Relaxed structures from a DFT study of an adlayer of NO on Mo/Si-terminated tetragonal MoSi2(110)

They can include metastable forms and reference structures, such as a clean host or a free molecule. Learned potentials proposed many of the starting structures, and made any amorphous part.

A slab (Mo28N7O7Si56), relaxed in rev-vdW-DF2 with the first 42 atoms held:
98
Lattice="12.0174 0 0 -6.0044 10.4182 0 0 0 22.5" pbc="T T F"
Si 10.746 0.245 6
Mo 8.155 0.744 6
Si 5.564 1.243 6
Si 3.021 1.733 6
Mo 0.43 2.232 6
Si 9.857 2.732 6
Si 7.314 3.222 6
Mo 4.723 3.721 6
Si 2.132 4.22 6
Si -0.411 4.71 6
Mo -3.002 5.209 6
Si 6.424 5.708 6
Si 3.881 6.198 6
Mo 1.29 6.697 6
Si -1.301 7.197 6
Si -3.844 7.686 6
Mo 5.583 8.186 6
Si 2.992 8.685 6
Si 0.449 9.175 6
Mo -2.142 9.674 6
Si -4.733 10.173 6
Mo 0 0 8.274
Si 9.426 0.499 8.274
Si 6.884 0.989 8.274
Mo 4.293 1.488 8.274
Si 1.702 1.988 8.274
Si -0.841 2.477 8.274
Mo 8.585 2.977 8.274
Si 5.994 3.476 8.274
Si 3.451 3.966 8.274
Mo 0.86 4.465 8.274
Si -1.731 4.964 8.274
Si 7.744 5.454 8.274
Mo 5.153 5.953 8.274
Si 2.562 6.452 8.274
Si 0.019 6.942 8.274
Mo -2.572 7.441 8.274
Si 6.854 7.941 8.274
Si 4.312 8.431 8.274
Mo 1.721 8.93 8.274
Si -0.871 9.429 8.274
Si -3.413 9.919 8.274
Si 10.73 0.247 10.524
Mo 8.149 0.706 10.545
Si 5.582 1.246 10.522
Si 3.009 1.741 10.526
Si 9.866 2.716 10.548
Si 2.139 4.219 10.549
Si -0.415 4.705 10.52
Si 6.426 5.702 10.521
Si 3.875 6.2 10.549
Si -1.294 7.196 10.544
Si -3.848 7.69 10.544
Si 3.006 8.678 10.524
Si 0.435 9.176 10.521
Si -4.722 10.176 10.526
Mo 0.424 2.232 10.563
Si 7.297 3.213 10.551
Mo 4.724 3.722 10.568
Mo 1.289 6.694 10.576
Mo 5.587 8.184 10.575
Mo -2.138 9.697 10.555
Mo -3 5.219 10.655
Mo 8.571 2.906 12.742
Si 9.413 0.524 12.792
Si 6.904 1.006 12.789
Si 1.692 2.014 12.786
Si -0.878 2.485 12.796
Si 6.03 3.47 12.805
Si 3.48 3.982 12.808
Si 2.554 6.462 12.813
Si 0.024 6.98 12.803
Si 6.863 7.982 12.803
Si 4.316 8.446 12.792
Si -0.866 9.465 12.781
Si -3.4 9.95 12.791
Mo 0 0.009 12.889
Mo 4.294 1.508 12.886
Si -1.667 4.986 12.922
Si 7.695 5.498 12.924
Mo -2.55 7.554 12.878
Mo 1.724 8.93 12.888
Mo 0.857 4.488 12.97
Mo 5.168 5.985 12.971
N 8.9 4.596 14.047
N 4.331 1.489 14.747
N -2.598 7.31 14.712
N 1.731 9.012 14.747
N -0.017 0.07 14.751
O 8.689 3.496 14.784
N 0.925 4.499 14.822
N 5.111 6.024 14.823
O -0.025 0.103 15.924
O 4.356 1.466 15.921
O -2.636 7.119 15.871
O 1.735 9.069 15.92
O 0.977 4.522 15.996
O 5.071 6.072 15.996

A slab (Mo28N8O8Si56), relaxed in rev-vdW-DF2 with the first 42 atoms held:
100
Lattice="12.0174 0 0 -6.0044 10.4182 0 0 0 22.5" pbc="T T F"
Si 10.746 0.245 6
Mo 8.155 0.744 6
Si 5.564 1.243 6
Si 3.021 1.733 6
Mo 0.43 2.232 6
Si 9.857 2.732 6
Si 7.314 3.222 6
Mo 4.723 3.721 6
Si 2.132 4.22 6
Si -0.411 4.71 6
Mo -3.002 5.209 6
Si 6.424 5.708 6
Si 3.881 6.198 6
Mo 1.29 6.697 6
Si -1.301 7.197 6
Si -3.844 7.686 6
Mo 5.583 8.186 6
Si 2.992 8.685 6
Si 0.449 9.175 6
Mo -2.142 9.674 6
Si -4.733 10.173 6
Mo 0 0 8.274
Si 9.426 0.499 8.274
Si 6.884 0.989 8.274
Mo 4.293 1.488 8.274
Si 1.702 1.988 8.274
Si -0.841 2.477 8.274
Mo 8.585 2.977 8.274
Si 5.994 3.476 8.274
Si 3.451 3.966 8.274
Mo 0.86 4.465 8.274
Si -1.731 4.964 8.274
Si 7.744 5.454 8.274
Mo 5.153 5.953 8.274
Si 2.562 6.452 8.274
Si 0.019 6.942 8.274
Mo -2.572 7.441 8.274
Si 6.854 7.941 8.274
Si 4.312 8.431 8.274
Mo 1.721 8.93 8.274
Si -0.871 9.429 8.274
Si -3.413 9.919 8.274
Si 10.735 0.243 10.533
Si 5.576 1.24 10.528
Si 3.024 1.74 10.504
Si 9.863 2.744 10.505
Si 7.295 3.226 10.519
Mo 4.727 3.72 10.538
Mo 9.011 5.21 10.538
Si 6.443 5.704 10.519
Si 3.875 6.186 10.505
Si -1.304 7.189 10.504
Si -3.855 7.69 10.528
Si 3.003 8.687 10.533
Si 0.434 9.182 10.536
Si -4.718 10.166 10.536
Mo 8.158 0.76 10.563
Si 2.126 4.229 10.582
Si -0.405 4.7 10.582
Mo 5.58 8.17 10.563
Mo -2.142 9.674 10.558
Mo 0.434 2.211 10.671
Mo 1.287 6.719 10.671
Si 3.511 3.967 12.748
Si -1.791 4.962 12.748
Si 9.39 0.472 12.802
Si 6.886 1 12.791
Si 5.987 3.474 12.782
Si 7.751 5.455 12.782
Si 6.852 7.929 12.792
Si 4.348 8.457 12.802
Si -0.886 9.459 12.794
Si -3.398 9.888 12.794
Mo 4.28 1.504 12.939
Si 1.752 1.907 12.889
Si -0.977 2.337 12.869
Mo 8.576 2.995 12.893
Mo 0.86 4.465 12.892
Mo 5.161 5.934 12.894
Si 2.697 6.592 12.87
Si -0.031 7.022 12.888
Mo -2.56 7.425 12.939
Mo 1.721 9.002 12.897
Mo 6.013 10.346 12.897
N -0.186 3.218 14.212
N 1.906 5.712 14.213
O 1.204 2.852 14.332
O 0.516 6.078 14.333
N 0.063 0.134 14.738
N 1.656 8.795 14.738
N 4.328 1.485 14.792
N 8.517 2.953 14.751
N 5.221 5.972 14.751
N -2.607 7.44 14.791
O 0.099 0.266 15.904
O 8.477 2.93 15.923
O 5.259 5.99 15.923
O 1.618 8.662 15.904
O 4.358 1.47 15.966
O -2.639 7.448 15.965

A slab (Mo28N8O8Si56), relaxed in rev-vdW-DF2 with the first 42 atoms held:
100
Lattice="12.0174 0 0 -6.0044 10.4182 0 0 0 22.5" pbc="T T F"
Si 10.746 0.245 6
Mo 8.155 0.744 6
Si 5.564 1.243 6
Si 3.021 1.733 6
Mo 0.43 2.232 6
Si 9.857 2.732 6
Si 7.314 3.222 6
Mo 4.723 3.721 6
Si 2.132 4.22 6
Si -0.411 4.71 6
Mo -3.002 5.209 6
Si 6.424 5.708 6
Si 3.881 6.198 6
Mo 1.29 6.697 6
Si -1.301 7.197 6
Si -3.844 7.686 6
Mo 5.583 8.186 6
Si 2.992 8.685 6
Si 0.449 9.175 6
Mo -2.142 9.674 6
Si -4.733 10.173 6
Mo 0 0 8.274
Si 9.426 0.499 8.274
Si 6.884 0.989 8.274
Mo 4.293 1.488 8.274
Si 1.702 1.988 8.274
Si -0.841 2.477 8.274
Mo 8.585 2.977 8.274
Si 5.994 3.476 8.274
Si 3.451 3.966 8.274
Mo 0.86 4.465 8.274
Si -1.731 4.964 8.274
Si 7.744 5.454 8.274
Mo 5.153 5.953 8.274
Si 2.562 6.452 8.274
Si 0.019 6.942 8.274
Mo -2.572 7.441 8.274
Si 6.854 7.941 8.274
Si 4.312 8.431 8.274
Mo 1.721 8.93 8.274
Si -0.871 9.429 8.274
Si -3.413 9.919 8.274
Si 10.745 0.253 10.504
Si 3.032 1.74 10.531
Mo 0.422 2.233 10.527
Si 2.133 4.218 10.482
Si -0.418 4.715 10.477
Si 6.422 5.704 10.492
Si 3.868 6.218 10.511
Si 3.01 8.675 10.508
Si -4.715 10.176 10.496
Mo 8.149 0.716 10.59
Si 5.562 1.284 10.555
Si 9.837 2.706 10.572
Si 7.318 3.189 10.553
Mo 4.712 3.77 10.573
Mo 9.006 5.172 10.588
Mo 1.286 6.681 10.554
Si -1.313 7.193 10.588
Si -3.846 7.692 10.564
Mo 5.607 8.202 10.555
Si 0.429 9.161 10.586
Mo -2.14 9.692 10.625
Mo 4.265 1.533 12.726
Si 1.698 1.958 12.69
Mo -2.59 7.314 12.717
Si 4.342 8.421 12.74
Si 9.485 0.355 12.825
Si 6.785 0.776 12.833
Si -0.804 2.483 12.767
Mo 8.574 3.028 12.825
Si 6.031 3.608 12.78
Si 3.409 4.067 12.8
Si -1.628 4.877 12.797
Si 7.625 5.559 12.823
Si 2.572 6.47 12.76
Si 6.938 7.917 12.847
Mo 0.009 0.054 12.89
Mo 0.895 4.459 12.874
Mo 5.135 6.022 12.86
Si 0.018 6.881 12.872
Mo 1.835 8.865 12.856
Si -3.461 9.838 12.892
Si -0.986 9.527 13.165
N -0.948 7.957 13.864
N 9.053 1.492 14.149
O -2.299 10.281 14.114
O 7.619 1.625 14.224
N 5.29 2.729 14.18
O 3.889 3.056 14.23
N 8.374 4.655 14.151
O -2.35 5.52 14.239
N 0.882 4.422 14.74
N 5.089 5.89 14.715
N 1.851 8.919 14.714
N 6.003 10.29 14.742
O 0.867 4.415 15.908
O 5.071 5.778 15.879
O 1.905 9.005 15.883
O 6.003 10.195 15.909

A slab (Mo28N8O8Si56), relaxed in rev-vdW-DF2 with the first 42 atoms held:
100
Lattice="12.0174 0 0 -6.0044 10.4182 0 0 0 22.5" pbc="T T F"
Si 10.746 0.245 6
Mo 8.155 0.744 6
Si 5.564 1.243 6
Si 3.021 1.733 6
Mo 0.43 2.232 6
Si 9.857 2.732 6
Si 7.314 3.222 6
Mo 4.723 3.721 6
Si 2.132 4.22 6
Si -0.411 4.71 6
Mo -3.002 5.209 6
Si 6.424 5.708 6
Si 3.881 6.198 6
Mo 1.29 6.697 6
Si -1.301 7.197 6
Si -3.844 7.686 6
Mo 5.583 8.186 6
Si 2.992 8.685 6
Si 0.449 9.175 6
Mo -2.142 9.674 6
Si -4.733 10.173 6
Mo 0 0 8.274
Si 9.426 0.499 8.274
Si 6.884 0.989 8.274
Mo 4.293 1.488 8.274
Si 1.702 1.988 8.274
Si -0.841 2.477 8.274
Mo 8.585 2.977 8.274
Si 5.994 3.476 8.274
Si 3.451 3.966 8.274
Mo 0.86 4.465 8.274
Si -1.731 4.964 8.274
Si 7.744 5.454 8.274
Mo 5.153 5.953 8.274
Si 2.562 6.452 8.274
Si 0.019 6.942 8.274
Mo -2.572 7.441 8.274
Si 6.854 7.941 8.274
Si 4.312 8.431 8.274
Mo 1.721 8.93 8.274
Si -0.871 9.429 8.274
Si -3.413 9.919 8.274
Si 10.73 0.236 10.523
Si 5.578 1.243 10.523
Si 3.021 1.745 10.495
Si 9.872 2.747 10.496
Si 7.304 3.235 10.517
Mo 4.731 3.721 10.543
Si 6.435 5.71 10.521
Si 3.861 6.193 10.528
Si -1.293 7.202 10.526
Si -3.856 7.691 10.521
Si -4.719 10.159 10.529
Mo 8.159 0.771 10.552
Mo 0.423 2.173 10.622
Si 2.119 4.21 10.572
Si -0.398 4.689 10.581
Mo -3 5.215 10.552
Mo 5.579 8.17 10.553
Si 2.995 8.679 10.552
Si 0.449 9.175 10.552
Mo -2.139 9.679 10.57
Mo 1.283 6.715 10.684
Si 3.482 4.004 12.737
Si 9.418 0.498 12.774
Si 6.891 1.021 12.775
Si 1.76 1.876 12.84
Si -0.941 2.377 12.847
Si 5.99 3.491 12.77
Mo 0.903 4.453 12.818
Si -1.732 4.992 12.764
Si 7.753 5.468 12.772
Si 6.838 7.94 12.78
Si 4.321 8.438 12.786
Si -0.85 9.419 12.79
Si -3.404 9.895 12.792
Mo 4.295 1.511 12.9
Mo 8.599 3.023 12.879
Mo 5.171 5.955 12.913
Mo -2.604 7.473 12.907
Mo 1.766 9.066 12.89
Mo 6.002 10.347 12.875
Si 2.621 6.498 13.008
Si -0.086 6.909 13.016
N -0.134 3.227 14.206
O 1.261 2.848 14.273
N 1.59 5.778 14.301
O 0.447 6.629 14.625
N 0.03 0.119 14.72
N 8.523 2.941 14.737
N 1.824 8.953 14.742
N 4.341 1.442 14.757
N 5.222 5.988 14.771
N -2.638 7.403 14.767
O 0.056 0.246 15.886
O 4.369 1.396 15.929
O 8.472 2.901 15.907
O 5.251 6.016 15.943
O -2.651 7.358 15.937
O 1.92 8.951 15.909

A slab (Mo28N8O8Si56), relaxed in rev-vdW-DF2 with the first 42 atoms held:
100
Lattice="12.0174 0 0 -6.0044 10.4182 0 0 0 22.5" pbc="T T F"
Si 10.746 0.245 6
Mo 8.155 0.744 6
Si 5.564 1.243 6
Si 3.021 1.733 6
Mo 0.43 2.232 6
Si 9.857 2.732 6
Si 7.314 3.222 6
Mo 4.723 3.721 6
Si 2.132 4.22 6
Si -0.411 4.71 6
Mo -3.002 5.209 6
Si 6.424 5.708 6
Si 3.881 6.198 6
Mo 1.29 6.697 6
Si -1.301 7.197 6
Si -3.844 7.686 6
Mo 5.583 8.186 6
Si 2.992 8.685 6
Si 0.449 9.175 6
Mo -2.142 9.674 6
Si -4.733 10.173 6
Mo 0 0 8.274
Si 9.426 0.499 8.274
Si 6.884 0.989 8.274
Mo 4.293 1.488 8.274
Si 1.702 1.988 8.274
Si -0.841 2.477 8.274
Mo 8.585 2.977 8.274
Si 5.994 3.476 8.274
Si 3.451 3.966 8.274
Mo 0.86 4.465 8.274
Si -1.731 4.964 8.274
Si 7.744 5.454 8.274
Mo 5.153 5.953 8.274
Si 2.562 6.452 8.274
Si 0.019 6.942 8.274
Mo -2.572 7.441 8.274
Si 6.854 7.941 8.274
Si 4.312 8.431 8.274
Mo 1.721 8.93 8.274
Si -0.871 9.429 8.274
Si -3.413 9.919 8.274
Si 10.728 0.248 10.531
Si 5.572 1.238 10.523
Si 3.003 1.731 10.514
Mo 0.428 2.228 10.544
Mo 4.719 3.717 10.544
Si 2.144 4.207 10.514
Si -0.426 4.696 10.498
Si 6.428 5.699 10.496
Si 3.874 6.197 10.523
Si -1.283 7.208 10.526
Si -3.856 7.699 10.531
Si -4.728 10.169 10.53
Si 9.845 2.752 10.579
Si 7.331 3.231 10.568
Mo -2.994 5.269 10.619
Mo 1.291 6.669 10.556
Mo 5.585 8.183 10.564
Si 3 8.686 10.555
Si 0.453 9.179 10.558
Mo -2.139 9.687 10.562
Mo 8.15 0.728 10.681
Si 5.987 3.427 12.734
Si 1.674 1.974 12.772
Si -0.833 2.443 12.753
Mo 8.608 2.981 12.8
Si 3.456 3.947 12.762
Si -1.613 5.084 12.834
Si 2.566 6.414 12.77
Si 0.035 6.956 12.785
Si 6.848 7.956 12.786
Si 4.32 8.401 12.79
Si -0.847 9.446 12.793
Si -3.409 9.923 12.784
Mo 4.232 1.486 12.889
Mo 0.859 4.427 12.866
Si 7.713 5.527 12.859
Mo 5.169 5.903 12.912
Mo -2.564 7.522 12.878
Mo 1.73 8.78 12.893
Mo 6.009 10.4 12.928
Si 9.444 0.475 13.032
Si 6.79 1.056 13.03
N -2.366 4.218 14.205
N 8.73 1.49 14.335
O 8.247 4.548 14.291
O 7.35 1.107 14.645
N 0.923 4.489 14.727
N -2.601 7.351 14.725
N 1.825 8.869 14.745
N 4.216 1.509 14.751
N 5.109 5.963 14.767
N -5.942 10.407 14.786
O 4.213 1.518 15.922
O 0.964 4.517 15.897
O 5.069 6.004 15.939
O -2.626 7.235 15.892
O 1.91 8.842 15.911
O -5.898 10.411 15.957

A slab (Mo28N10O10Si56), relaxed in rev-vdW-DF2 with the first 42 atoms held:
104
Lattice="12.0174 0 0 -6.0044 10.4182 0 0 0 22.5" pbc="T T F"
Si 10.746 0.245 6
Mo 8.155 0.744 6
Si 5.564 1.243 6
Si 3.021 1.733 6
Mo 0.43 2.232 6
Si 9.857 2.732 6
Si 7.314 3.222 6
Mo 4.723 3.721 6
Si 2.132 4.22 6
Si -0.411 4.71 6
Mo -3.002 5.209 6
Si 6.424 5.708 6
Si 3.881 6.198 6
Mo 1.29 6.697 6
Si -1.301 7.197 6
Si -3.844 7.686 6
Mo 5.583 8.186 6
Si 2.992 8.685 6
Si 0.449 9.175 6
Mo -2.142 9.674 6
Si -4.733 10.173 6
Mo 0 0 8.274
Si 9.426 0.499 8.274
Si 6.884 0.989 8.274
Mo 4.293 1.488 8.274
Si 1.702 1.988 8.274
Si -0.841 2.477 8.274
Mo 8.585 2.977 8.274
Si 5.994 3.476 8.274
Si 3.451 3.966 8.274
Mo 0.86 4.465 8.274
Si -1.731 4.964 8.274
Si 7.744 5.454 8.274
Mo 5.153 5.953 8.274
Si 2.562 6.452 8.274
Si 0.019 6.942 8.274
Mo -2.572 7.441 8.274
Si 6.854 7.941 8.274
Si 4.312 8.431 8.274
Mo 1.721 8.93 8.274
Si -0.871 9.429 8.274
Si -3.413 9.919 8.274
Si 10.744 0.25 10.508
Si 5.574 1.254 10.492
Si 3.02 1.743 10.488
Si 9.852 2.746 10.537
Si 7.328 3.212 10.534
Si 2.117 4.228 10.537
Si -0.397 4.702 10.537
Si 6.41 5.718 10.534
Si 3.886 6.185 10.537
Si -1.299 7.188 10.488
Si -3.853 7.677 10.492
Si 2.993 8.681 10.508
Si 0.437 9.184 10.522
Mo -2.142 9.674 10.544
Si -4.721 10.165 10.522
Mo 8.16 0.748 10.632
Mo 0.437 2.233 10.602
Mo 4.725 3.715 10.587
Mo -3.005 5.215 10.587
Mo 1.283 6.698 10.602
Mo 5.578 8.183 10.633
Mo 11.98 0.005 12.844
Si -0.837 2.415 12.805
Si 5.98 3.396 12.784
Si 3.382 3.806 12.765
Si -1.662 5.124 12.765
Si 7.758 5.535 12.784
Si 2.558 6.515 12.805
Mo 1.757 8.926 12.844
Si -0.906 9.443 12.77
Si -3.378 9.906 12.77
Si 9.455 0.448 12.87
Si 6.78 0.85 12.853
Mo 4.291 1.445 12.855
Si 1.744 1.783 12.853
Mo 8.577 2.986 12.872
Mo 0.86 4.466 12.879
Mo 5.16 5.945 12.872
Si -0.024 7.148 12.853
Mo -2.571 7.486 12.854
Si 6.958 8.08 12.853
Si 4.283 8.482 12.87
N 7.537 1.748 14.211
N 1.368 2.913 14.192
N -2.39 4.249 14.157
N 4.11 4.683 14.158
N 0.352 6.019 14.192
N 6.201 7.183 14.211
O 8.926 1.401 14.338
O -0.039 3.104 14.323
O 5.492 4.327 14.286
O 8.246 4.605 14.287
O 1.76 5.828 14.324
O 4.812 7.53 14.338
N 4.321 1.591 14.709
N -2.6 7.338 14.708
N 1.738 8.963 14.701
N 5.995 10.382 14.701
O 4.339 1.715 15.869
O -2.619 7.212 15.868
O 1.731 8.981 15.87
O 6.002 10.361 15.87

A slab (Mo28N10O10Si56), relaxed in rev-vdW-DF2 with the first 42 atoms held:
104
Lattice="12.0174 0 0 -6.0044 10.4182 0 0 0 22.5" pbc="T T F"
Si 10.746 0.245 6
Mo 8.155 0.744 6
Si 5.564 1.243 6
Si 3.021 1.733 6
Mo 0.43 2.232 6
Si 9.857 2.732 6
Si 7.314 3.222 6
Mo 4.723 3.721 6
Si 2.132 4.22 6
Si -0.411 4.71 6
Mo -3.002 5.209 6
Si 6.424 5.708 6
Si 3.881 6.198 6
Mo 1.29 6.697 6
Si -1.301 7.197 6
Si -3.844 7.686 6
Mo 5.583 8.186 6
Si 2.992 8.685 6
Si 0.449 9.175 6
Mo -2.142 9.674 6
Si -4.733 10.173 6
Mo 0 0 8.274
Si 9.426 0.499 8.274
Si 6.884 0.989 8.274
Mo 4.293 1.488 8.274
Si 1.702 1.988 8.274
Si -0.841 2.477 8.274
Mo 8.585 2.977 8.274
Si 5.994 3.476 8.274
Si 3.451 3.966 8.274
Mo 0.86 4.465 8.274
Si -1.731 4.964 8.274
Si 7.744 5.454 8.274
Mo 5.153 5.953 8.274
Si 2.562 6.452 8.274
Si 0.019 6.942 8.274
Mo -2.572 7.441 8.274
Si 6.854 7.941 8.274
Si 4.312 8.431 8.274
Mo 1.721 8.93 8.274
Si -0.871 9.429 8.274
Si -3.413 9.919 8.274
Si 10.745 0.25 10.509
Si 5.574 1.253 10.492
Si 3.02 1.743 10.488
Si 9.853 2.745 10.537
Si 7.328 3.212 10.534
Si 2.117 4.228 10.537
Si -0.397 4.702 10.537
Si 6.41 5.718 10.534
Si 3.885 6.184 10.537
Si -1.299 7.187 10.487
Si -3.853 7.677 10.492
Si 2.993 8.68 10.509
Si 0.437 9.183 10.522
Mo -2.142 9.674 10.544
Si -4.721 10.165 10.522
Mo 8.16 0.748 10.633
Mo 0.437 2.232 10.602
Mo 4.725 3.715 10.587
Mo -3.005 5.215 10.587
Mo 1.283 6.697 10.602
Mo 5.578 8.182 10.633
Mo 11.981 0.004 12.844
Si -0.837 2.414 12.805
Si 5.98 3.396 12.784
Si 3.382 3.806 12.765
Si -1.661 5.124 12.765
Si 7.758 5.534 12.784
Si 2.557 6.516 12.805
Mo 1.757 8.926 12.844
Si -0.906 9.442 12.77
Si -3.377 9.906 12.77
Si 9.455 0.448 12.871
Si 6.78 0.85 12.852
Mo 4.291 1.444 12.854
Si 1.743 1.782 12.852
Mo 8.577 2.985 12.872
Mo 0.861 4.465 12.879
Mo 5.16 5.944 12.872
Si -0.023 7.147 12.852
Mo -2.571 7.486 12.855
Si 6.958 8.079 12.852
Si 4.283 8.482 12.87
N 7.536 1.748 14.21
N 1.369 2.912 14.192
N -2.389 4.247 14.157
N 4.11 4.682 14.158
N 0.352 6.018 14.192
N 6.202 7.181 14.21
O 8.925 1.4 14.338
O -0.039 3.104 14.324
O 5.492 4.327 14.286
O 8.246 4.604 14.287
O 1.759 5.827 14.324
O 4.813 7.53 14.338
N 4.321 1.592 14.708
N -2.599 7.338 14.709
N 1.734 8.97 14.7
N 5.999 10.376 14.7
O 4.341 1.717 15.868
O -2.618 7.214 15.869
O 1.723 8.994 15.87
O 6.01 10.351 15.87

A slab (Mo28N10O10Si56), relaxed in rev-vdW-DF2 with the first 42 atoms held:
104
Lattice="12.0174 0 0 -6.0044 10.4182 0 0 0 22.5" pbc="T T F"
Si 10.746 0.245 6
Mo 8.155 0.744 6
Si 5.564 1.243 6
Si 3.021 1.733 6
Mo 0.43 2.232 6
Si 9.857 2.732 6
Si 7.314 3.222 6
Mo 4.723 3.721 6
Si 2.132 4.22 6
Si -0.411 4.71 6
Mo -3.002 5.209 6
Si 6.424 5.708 6
Si 3.881 6.198 6
Mo 1.29 6.697 6
Si -1.301 7.197 6
Si -3.844 7.686 6
Mo 5.583 8.186 6
Si 2.992 8.685 6
Si 0.449 9.175 6
Mo -2.142 9.674 6
Si -4.733 10.173 6
Mo 0 0 8.274
Si 9.426 0.499 8.274
Si 6.884 0.989 8.274
Mo 4.293 1.488 8.274
Si 1.702 1.988 8.274
Si -0.841 2.477 8.274
Mo 8.585 2.977 8.274
Si 5.994 3.476 8.274
Si 3.451 3.966 8.274
Mo 0.86 4.465 8.274
Si -1.731 4.964 8.274
Si 7.744 5.454 8.274
Mo 5.153 5.953 8.274
Si 2.562 6.452 8.274
Si 0.019 6.942 8.274
Mo -2.572 7.441 8.274
Si 6.854 7.941 8.274
Si 4.312 8.431 8.274
Mo 1.721 8.93 8.274
Si -0.871 9.429 8.274
Si -3.413 9.919 8.274
Si 10.73 0.25 10.538
Si 5.566 1.24 10.523
Si 3.016 1.737 10.499
Si 9.856 2.725 10.511
Si 7.327 3.229 10.515
Si 2.123 4.241 10.547
Si -0.404 4.69 10.535
Mo -3.001 5.21 10.483
Si 6.414 5.717 10.53
Si 3.894 6.182 10.545
Si -1.299 7.193 10.48
Si -3.848 7.684 10.496
Si 2.998 8.688 10.511
Si 0.437 9.188 10.527
Mo -2.147 9.665 10.55
Si -4.724 10.174 10.538
Mo 0.437 2.229 10.62
Mo 4.735 3.706 10.609
Mo 1.276 6.69 10.595
Mo 5.589 8.191 10.631
Mo 8.142 0.777 10.653
Si -1.737 5.016 12.642
Si 7.783 5.548 12.64
Si -0.957 2.357 12.829
Si 6.041 3.326 12.808
Si 3.397 3.804 12.78
Si 2.618 6.575 12.775
Si -0.018 7.039 12.843
Mo 1.741 8.889 12.799
Si -0.865 9.433 12.756
Si -3.39 9.913 12.78
Mo 11.998 0.003 12.857
Mo 4.236 1.419 12.891
Si 1.691 1.889 12.902
Mo 8.618 3.145 12.926
Mo 0.866 4.457 12.869
Mo 5.163 5.946 12.864
Mo -2.542 7.437 12.917
Si 6.98 8.076 12.876
Si 4.299 8.502 12.882
Si 9.412 0.439 12.978
Si 6.784 0.927 12.997
N -0.218 3.256 14.191
O 5.552 4.309 14.236
N 4.162 4.664 14.171
N 1.882 5.719 14.182
N 6.208 7.164 14.213
N 8.764 1.421 14.327
O 1.166 2.883 14.348
O 0.488 6.067 14.274
O 4.825 7.529 14.345
O 7.365 1.119 14.602
N 4.295 1.569 14.743
N 8.557 3.888 14.651
N 1.691 8.81 14.658
N -5.985 10.399 14.714
N -2.52 7.477 14.771
O 8.536 4.311 15.73
O 1.677 8.707 15.819
O 4.337 1.68 15.905
O -2.496 7.542 15.941
O -5.966 10.387 15.882

A slab (Mo28N11O11Si56), relaxed in rev-vdW-DF2 with the first 42 atoms held:
106
Lattice="12.0174 0 0 -6.0044 10.4182 0 0 0 22.5" pbc="T T F"
Si 10.746 0.245 6
Mo 8.155 0.744 6
Si 5.564 1.243 6
Si 3.021 1.733 6
Mo 0.43 2.232 6
Si 9.857 2.732 6
Si 7.314 3.222 6
Mo 4.723 3.721 6
Si 2.132 4.22 6
Si -0.411 4.71 6
Mo -3.002 5.209 6
Si 6.424 5.708 6
Si 3.881 6.198 6
Mo 1.29 6.697 6
Si -1.301 7.197 6
Si -3.844 7.686 6
Mo 5.583 8.186 6
Si 2.992 8.685 6
Si 0.449 9.175 6
Mo -2.142 9.674 6
Si -4.733 10.173 6
Mo 0 0 8.274
Si 9.426 0.499 8.274
Si 6.884 0.989 8.274
Mo 4.293 1.488 8.274
Si 1.702 1.988 8.274
Si -0.841 2.477 8.274
Mo 8.585 2.977 8.274
Si 5.994 3.476 8.274
Si 3.451 3.966 8.274
Mo 0.86 4.465 8.274
Si -1.731 4.964 8.274
Si 7.744 5.454 8.274
Mo 5.153 5.953 8.274
Si 2.562 6.452 8.274
Si 0.019 6.942 8.274
Mo -2.572 7.441 8.274
Si 6.854 7.941 8.274
Si 4.312 8.431 8.274
Mo 1.721 8.93 8.274
Si -0.871 9.429 8.274
Si -3.413 9.919 8.274
Si 10.749 0.249 10.512
Si 5.573 1.248 10.499
Si 3.02 1.727 10.501
Si 9.852 2.746 10.531
Si 7.327 3.209 10.531
Si 2.12 4.222 10.532
Si -0.396 4.705 10.532
Si 6.411 5.716 10.527
Si 3.887 6.179 10.534
Si -1.299 7.194 10.498
Si -3.847 7.686 10.502
Si 2.995 8.679 10.503
Si 0.437 9.183 10.514
Si -4.716 10.165 10.541
Mo 8.162 0.746 10.616
Mo 0.436 2.234 10.591
Mo 4.727 3.715 10.576
Mo 9.013 5.21 10.579
Mo 1.287 6.697 10.593
Mo 5.578 8.181 10.624
Mo -2.139 9.676 10.553
Mo 11.956 0.007 12.845
Si 6.782 0.845 12.84
Mo 4.312 1.456 12.833
Si 1.746 1.766 12.829
Si -0.834 2.418 12.796
Si 5.975 3.39 12.773
Si 3.387 3.803 12.764
Si -1.662 5.116 12.755
Si 7.758 5.53 12.778
Si 2.559 6.513 12.796
Si -0.022 7.144 12.84
Mo -2.558 7.46 12.839
Si 6.965 8.088 12.825
Mo 1.756 8.923 12.835
Si -0.906 9.442 12.766
Si 9.447 0.448 12.851
Mo 8.577 2.98 12.863
Mo 0.863 4.464 12.867
Mo 5.157 5.944 12.856
Si 4.285 8.472 12.865
Si -3.386 9.911 13.028
N -2.388 4.235 14.147
N 7.536 1.742 14.197
N 1.381 2.905 14.167
N 4.115 4.688 14.153
N 0.353 6.016 14.178
N 6.216 7.174 14.18
O 8.925 1.395 14.325
O -0.026 3.103 14.312
O 5.501 4.343 14.271
O 8.246 4.593 14.278
O 1.761 5.825 14.314
O 4.827 7.518 14.327
N 11.819 0.015 14.707
N 4.417 1.708 14.704
N -2.532 7.235 14.706
N 1.725 8.965 14.692
N -3.578 9.585 14.93
O 4.605 2.086 15.788
O -2.439 6.98 15.838
O -2.947 10.164 15.753
O 11.642 0.063 15.86
O 1.698 8.99 15.86
